Relaxed structures: Pnma MoGe2(001) on Fm-3m Cu(100)

3 cells of MoGe2(001) on 10 of Cu(100), with [110] along [010]; the film is strained by +1.1% and −3.9% in the plane and +0.8% along its normal. The learned potential PET-MAD placed the film on the substrate, for up to three pairs of terminations. DFT then relaxed up to 6 Å on each side of the interface, with the rest of the substrate held and the rest of the film rigid, and the same atoms of each slab alone.

The interface (70 Cu, 36 Ge and 18 Mo atoms), relaxed in r2SCAN+rVV10:
124
Lattice="-5.0479 5.0479 0 -7.5718 -5.0479 0 0 0 38.4" pbc="T T F"
Cu -7.572 -2.525 6.946
Cu -5.048 -2.525 6.946
Cu -10.096 -0.001 6.946
Cu -7.572 -0.001 6.946
Cu -5.048 -0.001 6.946
Cu -2.524 -0.001 6.946
Cu -7.572 2.523 6.946
Cu -5.048 2.523 6.946
Cu -2.524 2.523 6.946
Cu -5.048 5.047 6.946
Cu -6.311 -3.787 8.664
Cu -8.834 -1.263 8.664
Cu -6.31 -1.263 8.664
Cu -3.787 -1.263 8.664
Cu -8.834 1.261 8.664
Cu -6.311 1.261 8.664
Cu -3.787 1.261 8.664
Cu -1.263 1.261 8.664
Cu -6.31 3.785 8.664
Cu -3.787 3.785 8.664
Cu -7.571 -5.047 10.441
Cu -10.095 -2.523 10.441
Cu -7.571 -2.523 10.441
Cu -5.047 -2.523 10.441
Cu -10.095 0.001 10.441
Cu -7.571 0.001 10.441
Cu -5.047 0.001 10.441
Cu -2.523 0.001 10.441
Cu -7.571 2.525 10.441
Cu -5.047 2.525 10.441
Cu -6.31 -3.786 12.195
Cu -8.834 -1.262 12.195
Cu -6.31 -1.262 12.195
Cu -3.786 -1.262 12.195
Cu -8.834 1.262 12.195
Cu -6.31 1.262 12.195
Cu -3.786 1.262 12.195
Cu -1.262 1.262 12.195
Cu -6.31 3.786 12.195
Cu -3.786 3.786 12.195
Cu -5.022 -2.508 13.942
Cu -10.1 -0.001 13.921
Cu -7.562 0.014 13.945
Cu -2.542 2.513 13.948
Cu -7.578 -2.519 13.982
Cu -5.017 0.039 13.959
Cu -2.533 -0.003 13.962
Cu -0.027 -0.01 13.98
Cu -7.56 2.548 13.963
Cu -5.06 2.528 14.007
Cu -6.272 -3.823 15.635
Cu -8.875 -1.209 15.656
Cu -6.229 -1.198 15.663
Cu -8.792 1.306 15.721
Cu -1.358 1.257 15.745
Cu -3.747 -1.248 15.793
Cu -6.35 1.264 15.757
Cu -3.767 1.26 15.802
Cu -6.367 3.833 15.789
Cu -3.779 3.757 15.758
Cu -7.551 -2.47 17.141
Cu -10.023 0.036 17.413
Cu -5.159 2.539 17.393
Cu -7.575 -4.96 17.469
Cu -5.097 -2.606 17.466
Cu -7.596 -0.029 17.533
Cu -4.984 -0.026 17.532
Cu -7.657 2.57 17.715
Cu -9.89 -2.404 17.782
Cu -2.462 0.052 17.862
Ge -3.977 1.68 19.21
Ge -11.225 -0.017 19.433
Mo -7.492 -2.871 19.519
Ge -5.405 -1.437 19.489
Mo -6.44 1.024 19.598
Mo -5.859 3.726 19.629
Ge -8.29 -0.586 20.206
Mo -9.608 1.541 20.792
Mo -10.346 -1.93 20.884
Mo -3.666 -0.221 20.899
Ge -1.353 0.839 21.179
Ge -7.325 2.641 21.391
Ge -6.916 -2.797 22.003
Ge -6.096 0.361 22.018
Ge -5.06 3.779 22.065
Ge -4.761 -1.706 22.73
Ge -10.602 0.054 22.673
Ge -3.938 1.608 22.72
Ge -9.305 -2.168 23.461
Ge -2.569 -0.507 23.543
Ge -8.444 1.131 23.528
Mo -7.845 -4.425 23.869
Mo -6.998 -1.067 23.926
Mo -6.176 2.318 23.895
Mo -4.064 -1.892 25.212
Mo -9.953 -0.21 25.212
Mo -3.223 1.473 25.212
Ge -6.349 -3.046 25.546
Ge -5.507 0.319 25.546
Ge -4.666 3.685 25.546
Ge -7.676 -0.851 26.362
Ge -0.946 0.831 26.362
Ge -6.835 2.514 26.362
Ge -9.729 -2.082 27.042
Ge -2.998 -0.399 27.042
Ge -8.888 1.283 27.042
Ge -5.159 -1.58 27.889
Ge -11.049 0.103 27.889
Ge -4.318 1.786 27.889
Mo -7.445 -2.725 28.201
Mo -6.604 0.64 28.201
Mo -5.763 4.005 28.201
Mo -10.42 -1.876 29.5
Mo -3.69 -0.193 29.5
Mo -9.579 1.489 29.5
Ge -8.148 -0.718 29.783
Ge -1.417 0.965 29.783
Ge -7.307 2.647 29.783
Ge -6.795 -2.93 30.795
Ge -5.953 0.435 30.795
Ge -5.112 3.8 30.795
Ge -4.593 -1.718 31.52
Ge -10.482 -0.035 31.52
Ge -3.752 1.648 31.52

The strained slab of Pnma MoGe2(001) alone (36 Ge and 18 Mo atoms), relaxed in r2SCAN+rVV10:
54
Lattice="-5.0479 5.0479 0 -7.5718 -5.0479 0 0 0 25.6" pbc="T T F"
Ge -11.176 0.151 6.695
Ge -5.303 -1.488 6.805
Ge -4.37 1.896 6.766
Mo -7.413 -2.769 7.005
Mo -6.494 0.687 6.994
Ge -8.606 -0.568 7.122
Mo -5.699 3.995 7.095
Mo -9.587 1.553 8.203
Mo -10.417 -1.862 8.254
Mo -3.69 -0.157 8.258
Ge -1.394 0.964 8.567
Ge -7.289 2.651 8.565
Ge -6.923 -2.74 9.422
Ge -6.185 0.369 9.402
Ge -5.096 3.843 9.484
Ge -4.74 -1.656 10.108
Ge -10.62 0.097 10.066
Ge -3.976 1.634 10.103
Ge -9.318 -2.131 10.829
Ge -2.573 -0.472 10.898
Ge -8.449 1.175 10.867
Mo -7.859 -4.374 11.271
Mo -6.994 -1.038 11.329
Mo -6.177 2.353 11.279
Mo -4.062 -1.855 12.599
Mo -9.952 -0.172 12.599
Mo -3.221 1.51 12.599
Ge -6.347 -3.009 12.933
Ge -5.506 0.357 12.933
Ge -4.664 3.722 12.933
Ge -7.675 -0.814 13.749
Ge -0.944 0.868 13.749
Ge -6.833 2.551 13.749
Ge -9.727 -2.045 14.429
Ge -2.997 -0.362 14.429
Ge -8.886 1.321 14.429
Ge -5.158 -1.543 15.275
Ge -11.047 0.14 15.275
Ge -4.317 1.823 15.275
Mo -7.444 -2.688 15.588
Mo -6.603 0.677 15.588
Mo -5.761 4.042 15.588
Mo -10.419 -1.839 16.887
Mo -3.688 -0.156 16.887
Mo -9.577 1.526 16.887
Ge -8.146 -0.681 17.17
Ge -1.416 1.002 17.17
Ge -7.305 2.684 17.17
Ge -6.793 -2.893 18.181
Ge -5.952 0.472 18.181
Ge -5.11 3.837 18.181
Ge -4.592 -1.681 18.906
Ge -10.481 0.002 18.906
Ge -3.75 1.685 18.906

The interface (70 Cu, 36 Ge and 18 Mo atoms), relaxed in r2SCAN+rVV10:
124
Lattice="-5.0479 5.0479 0 -7.5718 -5.0479 0 0 0 38.4" pbc="T T F"
Cu -7.572 -2.525 7.02
Cu -5.048 -2.525 7.02
Cu -10.096 -0.001 7.02
Cu -7.572 -0.001 7.02
Cu -5.048 -0.001 7.02
Cu -2.524 -0.001 7.02
Cu -7.572 2.523 7.02
Cu -5.048 2.523 7.02
Cu -2.524 2.523 7.02
Cu -5.048 5.047 7.02
Cu -6.311 -3.787 8.738
Cu -8.834 -1.263 8.738
Cu -6.31 -1.263 8.738
Cu -3.787 -1.263 8.738
Cu -8.834 1.261 8.738
Cu -6.311 1.261 8.738
Cu -3.787 1.261 8.738
Cu -1.263 1.261 8.738
Cu -6.31 3.785 8.738
Cu -3.787 3.785 8.738
Cu -7.571 -5.047 10.516
Cu -10.095 -2.523 10.516
Cu -7.571 -2.523 10.516
Cu -5.047 -2.523 10.516
Cu -10.095 0.001 10.516
Cu -7.571 0.001 10.516
Cu -5.047 0.001 10.516
Cu -2.523 0.001 10.516
Cu -7.571 2.525 10.516
Cu -5.047 2.525 10.516
Cu -6.31 -3.786 12.27
Cu -8.834 -1.262 12.27
Cu -6.31 -1.262 12.27
Cu -3.786 -1.262 12.27
Cu -8.834 1.262 12.27
Cu -6.31 1.262 12.27
Cu -3.786 1.262 12.27
Cu -1.262 1.262 12.27
Cu -6.31 3.786 12.27
Cu -3.786 3.786 12.27
Cu -7.549 -5.027 14.044
Cu -10.062 -2.494 14.022
Cu -7.572 -2.531 14.048
Cu -10.087 0.026 14.048
Cu -7.608 -0.02 14.025
Cu -2.504 -0.004 13.985
Cu -7.591 2.511 14.001
Cu -5.061 -2.535 14.078
Cu -5.051 -0.027 14.063
Cu -5.04 2.52 14.056
Cu -6.414 1.238 15.733
Cu -3.673 1.238 15.705
Cu -8.814 -3.78 15.837
Cu -6.38 -1.287 15.829
Cu -3.713 -1.33 15.803
Cu -11.316 -1.207 15.773
Cu -6.338 3.834 15.758
Cu -6.316 -3.761 15.907
Cu -8.833 -1.244 15.881
Cu -8.843 1.245 15.897
Cu -5.072 2.482 17.248
Cu -4.976 0.038 17.258
Cu -10.056 -0.013 17.645
Cu -7.511 2.507 17.65
Cu -2.614 2.492 17.61
Cu -5.06 4.986 17.642
Cu -7.716 -2.517 17.676
Cu -4.976 -2.434 17.683
Cu -2.493 -0.035 17.692
Cu -7.543 0.018 17.896
Ge -6.226 -3.763 19.297
Ge -5.338 -0.498 19.403
Ge -4.37 2.875 19.364
Ge -7.762 -1.563 19.919
Ge -1.199 0.039 19.868
Ge -6.927 1.687 19.856
Ge -3.312 -1.072 21.005
Ge -9.23 0.61 21.018
Ge -2.458 2.275 20.962
Mo -11.52 -0.506 21.222
Mo -5.59 -2.231 21.273
Mo -4.767 1.143 21.286
Mo -8.485 -1.396 22.479
Mo -1.744 0.3 22.497
Mo -7.641 1.955 22.482
Ge -7.058 -3.591 22.945
Ge -6.216 -0.245 22.944
Ge -5.379 3.134 22.923
Ge -4.862 -2.423 23.715
Ge -10.768 -0.741 23.688
Ge -4.03 0.945 23.717
Ge -9.56 -2.869 24.356
Ge -2.824 -1.19 24.354
Ge -8.718 0.485 24.353
Ge -7.4 -1.692 25.189
Ge -0.67 -0.01 25.189
Ge -6.559 1.673 25.189
Mo -5.957 -3.905 25.523
Mo -5.116 -0.54 25.523
Mo -4.275 2.825 25.523
Mo -8.913 -3.07 26.82
Mo -2.183 -1.387 26.82
Mo -8.072 0.296 26.82
Ge -4.483 -2.521 27.269
Ge -10.372 -0.838 27.269
Ge -3.642 0.845 27.269
Ge -6.683 -3.693 28.032
Ge -5.842 -0.328 28.032
Ge -5.001 3.037 28.032
Ge -7.966 -1.548 28.718
Ge -1.235 0.134 28.718
Ge -7.124 1.817 28.718
Mo -5.603 -2.201 29.867
Mo -11.492 -0.518 29.867
Mo -4.761 1.165 29.867
Ge -3.373 -1.045 30.061
Ge -9.262 0.638 30.061
Ge -2.532 2.32 30.061
Mo -8.319 -1.432 31.174
Mo -1.589 0.25 31.174
Mo -7.478 1.933 31.174
Ge -7.059 -3.568 31.409
Ge -6.218 -0.203 31.409
Ge -5.376 3.162 31.409

The strained slab of Pnma MoGe2(001) alone (36 Ge and 18 Mo atoms), relaxed in r2SCAN+rVV10:
54
Lattice="-5.0479 5.0479 0 -7.5718 -5.0479 0 0 0 25.6" pbc="T T F"
Ge -6.19 -3.836 6.587
Ge -5.384 -0.467 6.586
Ge -4.574 2.899 6.571
Ge -7.565 -1.722 7.423
Ge -0.83 -0.008 7.423
Ge -6.752 1.656 7.434
Ge -3.387 -1.042 8.447
Ge -9.268 0.648 8.445
Ge -2.553 2.33 8.447
Mo -5.555 -2.244 8.812
Mo -11.443 -0.56 8.806
Mo -4.723 1.119 8.804
Mo -8.452 -1.41 9.947
Mo -1.722 0.279 9.944
Mo -7.609 1.957 9.958
Ge -7.019 -3.631 10.423
Ge -6.18 -0.266 10.424
Ge -5.34 3.103 10.418
Ge -4.831 -2.447 11.217
Ge -10.721 -0.763 11.214
Ge -3.991 0.92 11.211
Ge -9.514 -2.894 11.836
Ge -2.783 -1.209 11.837
Ge -8.673 0.471 11.838
Ge -7.362 -1.715 12.692
Ge -0.632 -0.032 12.692
Ge -6.521 1.651 12.692
Mo -5.92 -3.927 13.027
Mo -5.079 -0.562 13.027
Mo -4.237 2.803 13.027
Mo -8.875 -3.092 14.324
Mo -2.145 -1.409 14.324
Mo -8.034 0.274 14.324
Ge -4.445 -2.543 14.773
Ge -10.334 -0.86 14.773
Ge -3.604 0.823 14.773
Ge -6.646 -3.715 15.536
Ge -5.804 -0.35 15.536
Ge -4.963 3.015 15.536
Ge -7.928 -1.571 16.222
Ge -1.198 0.112 16.222
Ge -7.087 1.795 16.222
Mo -5.565 -2.223 17.371
Mo -11.454 -0.54 17.371
Mo -4.723 1.143 17.371
Ge -3.336 -1.067 17.565
Ge -9.225 0.616 17.565
Ge -2.494 2.298 17.565
Mo -8.281 -1.454 18.678
Mo -1.551 0.228 18.678
Mo -7.44 1.911 18.678
Ge -7.021 -3.591 18.913
Ge -6.18 -0.225 18.913
Ge -5.339 3.14 18.913
